Relaxed crystal structures

RbNa(N3)2 (Pnma), relaxed in r2SCAN+rVV10:
{"group": "Pnma", "cell": {"a": 21.703, "b": 6.75, "c": 4.152}, "sites": [["Rb", "4c", 0.1175, 0.75, 0.5631], ["Na", "4c", 0.1266, 0.25, 0.0734], ["N", "4a", 0, 0, 0], ["N", "4c", 0.1789, 0.25, 0.5727], ["N", "4c", 0.2335, 0.25, 0.5687], ["N", "4c", 0.2872, 0.25, 0.5646], ["N", "8d", 0.0525, -0.0016, 0.0681]]}

NaLi(N3)2 (Pnma), relaxed in r2SCAN+rVV10:
{"group": "Pnma", "cell": {"a": 19.869, "b": 6.226, "c": 3.366}, "sites": [["Na", "4c", 0.1195, 0.75, 0.5872], ["Li", "4c", 0.1201, 0.25, 0.1059], ["N", "4a", 0, 0, 0], ["N", "4c", 0.1752, 0.25, 0.6045], ["N", "4c", 0.2347, 0.25, 0.5969], ["N", "4c", 0.2931, 0.25, 0.5891], ["N", "8d", 0.0564, -0.0064, 0.1005]]}

NaAl(CN2)2 (Pnma), relaxed in r2SCAN+rVV10:
{"group": "Pnma", "cell": {"a": 12.003, "b": 6.875, "c": 5.252}, "sites": [["Na", "4c", 0.9152, 0.25, 0.4688], ["Al", "4c", 0.151, 0.25, 0.164], ["C", "4a", 0, 0, 0], ["N", "4c", 0.2568, 0.25, 0.409], ["C", "4c", 0.2384, 0.25, 0.6374], ["N", "4c", 0.2259, 0.25, 0.866], ["N", "8d", 0.0515, 0.0421, 0.1936]]}

SrZn(CN2)2 (Pnma), relaxed in r2SCAN+rVV10:
{"group": "Pnma", "cell": {"a": 12.553, "b": 6.837, "c": 5.339}, "sites": [["Sr", "4c", 0.9046, 0.25, 0.474], ["Zn", "4c", 0.1474, 0.25, 0.1429], ["C", "4a", 0, 0, 0], ["N", "4c", 0.2656, 0.25, 0.3778], ["C", "4c", 0.2377, 0.25, 0.5987], ["N", "4c", 0.2149, 0.25, 0.8196], ["N", "8d", 0.0399, 0.0291, 0.207]]}

SrBe(CN2)2 (Pnma), relaxed in r2SCAN+rVV10:
{"group": "Pnma", "cell": {"a": 12.345, "b": 6.452, "c": 5.084}, "sites": [["Sr", "4c", 0.8889, 0.25, 0.4557], ["Be", "4c", 0.1365, 0.25, 0.1612], ["C", "4a", 0, 0, 0], ["N", "4c", 0.233, 0.25, 0.3915], ["C", "4c", 0.2101, 0.25, 0.6266], ["N", "4c", 0.1912, 0.25, 0.8605], ["N", "8d", 0.0473, 0.0365, 0.2066]]}

BaBe(CN2)2 (Pnma), relaxed in r2SCAN+rVV10:
{"group": "Pnma", "cell": {"a": 13.626, "b": 6.233, "c": 5.141}, "sites": [["Ba", "4c", 0.876, 0.25, 0.4231], ["Be", "4c", 0.1277, 0.25, 0.1709], ["C", "4a", 0, 0, 0], ["N", "4c", 0.2102, 0.25, 0.4118], ["C", "4c", 0.1952, 0.25, 0.6472], ["N", "4c", 0.1847, 0.25, 0.8813], ["N", "8d", 0.0492, 0.0278, 0.1963]]}

KAl(CN2)2 (Pnma), relaxed in r2SCAN+rVV10:
{"group": "Pnma", "cell": {"a": 13.771, "b": 6.891, "c": 5.318}, "sites": [["K", "4c", 0.8956, 0.25, 0.4445], ["Al", "4c", 0.1415, 0.25, 0.1469], ["C", "4a", 0, 0, 0], ["N", "4c", 0.2289, 0.25, 0.4009], ["C", "4c", 0.2161, 0.25, 0.6279], ["N", "4c", 0.2084, 0.25, 0.8545], ["N", "8d", 0.0577, 0.0393, 0.1672]]}

CsAl(CN2)2 (Pnma), relaxed in r2SCAN+rVV10:
{"group": "Pnma", "cell": {"a": 7.775, "b": 6.617, "c": 10.633}, "sites": [["Cs", "4c", 0.5692, 0.25, 0.2005], ["Al", "4c", 0.236, 0.25, 0.877], ["C", "4a", 0, 0, 0], ["N", "4c", 0.4641, 0.25, 0.9205], ["C", "4c", 0.5946, 0.25, 0.8565], ["N", "4c", 0.7273, 0.25, 0.7956], ["N", "8d", 0.1298, 0.024, 0.9376]]}

NaAl(CN2)2 (Pnma), relaxed in r2SCAN+rVV10:
{"group": "Pnma", "cell": {"a": 19.524, "b": 6.257, "c": 3.238}, "sites": [["Na", "4c", 0.1182, 0.75, 0.5627], ["Al", "4c", 0.1184, 0.25, 0.0687], ["C", "4a", 0, 0, 0], ["N", "4c", 0.1671, 0.25, 0.5679], ["C", "4c", 0.2333, 0.25, 0.5662], ["N", "4c", 0.2935, 0.25, 0.5642], ["N", "8d", 0.0611, 0.0162, 0.0697]]}

NaGa(CN2)2 (Pnma), relaxed in r2SCAN+rVV10:
{"group": "Pnma", "cell": {"a": 19.578, "b": 6.303, "c": 3.285}, "sites": [["Na", "4c", 0.1177, 0.75, 0.5753], ["Ga", "4c", 0.1185, 0.25, 0.0801], ["C", "4a", 0, 0, 0], ["N", "4c", 0.1683, 0.25, 0.579], ["C", "4c", 0.2343, 0.25, 0.5781], ["N", "4c", 0.2942, 0.25, 0.5771], ["N", "8d", 0.0606, 0.0088, 0.0858]]}

LiSr(CN2)(OCN) (Cmcm), relaxed in r2SCAN:
{"group": "Cmcm", "cell": {"a": 3.625, "b": 19.846, "c": 6.589}, "sites": [["Li", "4c", 0, 0.1113, 0.25], ["Sr", "4c", 0, 0.3895, 0.25], ["C", "4a", 0, 0, 0], ["C", "4c", 0, 0.7315, 0.25], ["O", "4c", 0, 0.6702, 0.25], ["N", "4c", 0, 0.7912, 0.25], ["N", "8f", 0, 0.0618, 0.5086]]}

NaLiTiOF4 (Pnma), relaxed in r2SCAN+rVV10:
{"group": "Pnma", "cell": {"a": 7.538, "b": 6.806, "c": 8.048}, "sites": [["Na", "4a", 0, 0, 0], ["Li", "4c", 0.6127, 0.25, 0.8818], ["Ti", "4c", 0.3257, 0.25, 0.226], ["O", "4c", 0.1032, 0.25, 0.1831], ["F", "4c", 0.301, 0.25, 0.4717], ["F", "4c", 0.413, 0.25, 0.01], ["F", "8d", 0.36, 0.9716, 0.2491]]}

LiTiO(PO4) (Pnma), relaxed in r2SCAN:
{"group": "Pnma", "cell": {"a": 7.376, "b": 6.385, "c": 7.244}, "sites": [["Li", "4a", 0, 0, 0], ["P", "4c", 0.626, 0.25, 0.8714], ["Ti", "4c", 0.3346, 0.25, 0.2204], ["O", "4c", 0.1111, 0.25, 0.1544], ["O", "4c", 0.294, 0.25, 0.5016], ["O", "4c", 0.451, 0.25, 0.9859], ["O", "8d", 0.3718, 0.9437, 0.2535]]}

NaTiO(PO4) (Pnma), relaxed in r2SCAN:
{"group": "Pnma", "cell": {"a": 7.386, "b": 6.475, "c": 7.748}, "sites": [["Na", "4a", 0, 0, 0], ["P", "4c", 0.6223, 0.25, 0.892], ["Ti", "4c", 0.3335, 0.25, 0.2147], ["O", "4c", 0.1044, 0.25, 0.1731], ["O", "4c", 0.2812, 0.25, 0.4779], ["O", "4c", 0.4404, 0.25, 0.9888], ["O", "8d", 0.3652, 0.9417, 0.2244]]}

LiNbSiO5 (Pnma), relaxed in r2SCAN:
{"group": "Pnma", "cell": {"a": 7.681, "b": 6.539, "c": 7.345}, "sites": [["Li", "4a", 0, 0, 0], ["Si", "4c", 0.6283, 0.25, 0.8694], ["Nb", "4c", 0.3353, 0.25, 0.2235], ["O", "4c", 0.1107, 0.25, 0.1524], ["O", "4c", 0.2995, 0.25, 0.4996], ["O", "4c", 0.4526, 0.25, 0.9948], ["O", "8d", 0.3741, 0.952, 0.2587]]}

Li2TiOF4 (Pnma), relaxed in r2SCAN+rVV10:
{"group": "Pnma", "cell": {"a": 7.536, "b": 6.682, "c": 7.484}, "sites": [["Li", "4a", 0, 0, 0], ["Li", "4c", 0.6303, 0.25, 0.8628], ["Ti", "4c", 0.3417, 0.25, 0.233], ["O", "4c", 0.122, 0.25, 0.1775], ["F", "4c", 0.3322, 0.25, 0.5014], ["F", "4c", 0.4356, 0.25, 0.0053], ["F", "8d", 0.3744, 0.9701, 0.2782]]}

LiTiO(PO4) (Pnma), relaxed in r2SCAN+rVV10:
{"group": "Pnma", "cell": {"a": 7.336, "b": 6.376, "c": 7.214}, "sites": [["Li", "4a", 0, 0, 0], ["P", "4c", 0.6261, 0.25, 0.8698], ["Ti", "4c", 0.3356, 0.25, 0.221], ["O", "4c", 0.1102, 0.25, 0.1555], ["O", "4c", 0.2951, 0.25, 0.5031], ["O", "4c", 0.45, 0.25, 0.9846], ["O", "8d", 0.3717, 0.9439, 0.2556]]}
